Relaxed structures: Si0.96875Ge0.03125/Si0.75Ge0.25 on Si0.75Ge0.25(001)

Each layer is strained to the substrate's lattice, and an alloy is one quasirandom cell.

A superlattice of the two layers (Ge12Si84), relaxed in r2SCAN:
96
Lattice="7.7584 0 0 0 7.7584 0 0 0 32.6272" pbc="T T T"
Si 3.871 0.001 0.661
Si 0.005 3.898 0.676
Si 3.874 3.876 0.656
Si 0.009 7.738 0.682
Si 1.944 0.001 2.019
Si 1.943 3.877 2.019
Si 5.816 3.883 2.009
Si 5.815 7.754 2.009
Si 1.94 1.935 3.365
Si 5.818 1.939 3.359
Si 1.943 5.822 3.363
Si 5.815 5.818 3.366
Si 0.002 1.936 4.711
Si 3.878 1.936 4.713
Si 0.003 5.822 4.711
Si 3.876 5.822 4.716
Si 0.023 3.879 6.049
Si 0 0 6.069
Si 3.88 0.001 6.071
Si 3.856 3.878 6.05
Si 1.939 0 7.42
Si 5.819 0 7.422
Si 1.939 3.879 7.419
Ge 5.819 3.879 7.422
Si 1.94 1.939 8.771
Si 5.819 1.915 8.792
Si 1.94 5.819 8.771
Si 5.819 5.843 8.792
Si 0.003 1.936 10.128
Si 3.876 1.936 10.129
Si 0.003 5.822 10.128
Si 3.876 5.822 10.129
Si 0.003 0 11.479
Si 3.876 0 11.48
Si 3.88 3.88 11.476
Si 7.757 3.879 11.473
Si 5.82 0.001 12.827
Si 1.938 3.881 12.823
Si 5.82 3.879 12.827
Si 1.938 7.757 12.823
Si 1.938 1.936 14.165
Si 5.82 1.94 14.18
Si 1.936 5.823 14.171
Si 5.822 5.819 14.177
Si 0.009 1.935 15.523
Si 3.87 1.937 15.517
Si 0.003 5.824 15.529
Si 3.875 5.822 15.514
Si 3.849 3.882 16.849
Si 0.003 0.004 16.888
Si 0.029 3.877 16.86
Si 3.875 7.757 16.869
Si 5.807 0.018 18.22
Si 1.944 3.884 18.235
Ge 5.814 3.86 18.21
Si 1.95 7.755 18.235
Si 1.969 1.938 19.574
Si 5.787 1.919 19.593
Si 1.945 5.821 19.599
Ge 5.813 5.841 19.628
Ge 0.001 1.931 20.935
Si 3.875 1.956 20.961
Si 0.032 5.828 20.97
Si 3.846 5.802 20.992
Si 3.855 3.871 22.338
Ge 3.876 0.007 22.366
Ge 0.025 3.897 22.358
Ge 0.003 7.741 22.389
Si 1.968 3.854 23.738
Si 1.945 0.025 23.761
Ge 5.788 3.883 23.757
Si 5.814 7.756 23.78
Si 1.944 1.94 25.111
Si 5.815 1.92 25.138
Ge 1.948 5.819 25.117
Si 5.812 5.84 25.146
Si 0.011 1.937 26.471
Si 3.869 1.933 26.478
Si 3.896 5.827 26.506
Si 7.742 5.822 26.498
Si 0.005 0.009 27.846
Si 3.874 0.005 27.847
Si 0.024 3.872 27.822
Si 3.856 3.876 27.819
Si 5.815 0.025 29.186
Si 1.943 3.882 29.197
Ge 5.817 3.852 29.184
Si 1.943 7.755 29.206
Si 1.964 1.941 30.544
Si 5.794 1.915 30.571
Si 1.939 5.818 30.566
Ge 5.82 5.844 30.587
Ge 0.006 1.935 31.927
Si 3.873 1.937 31.928
Si 0.029 5.821 31.949
Si 3.851 5.82 31.947
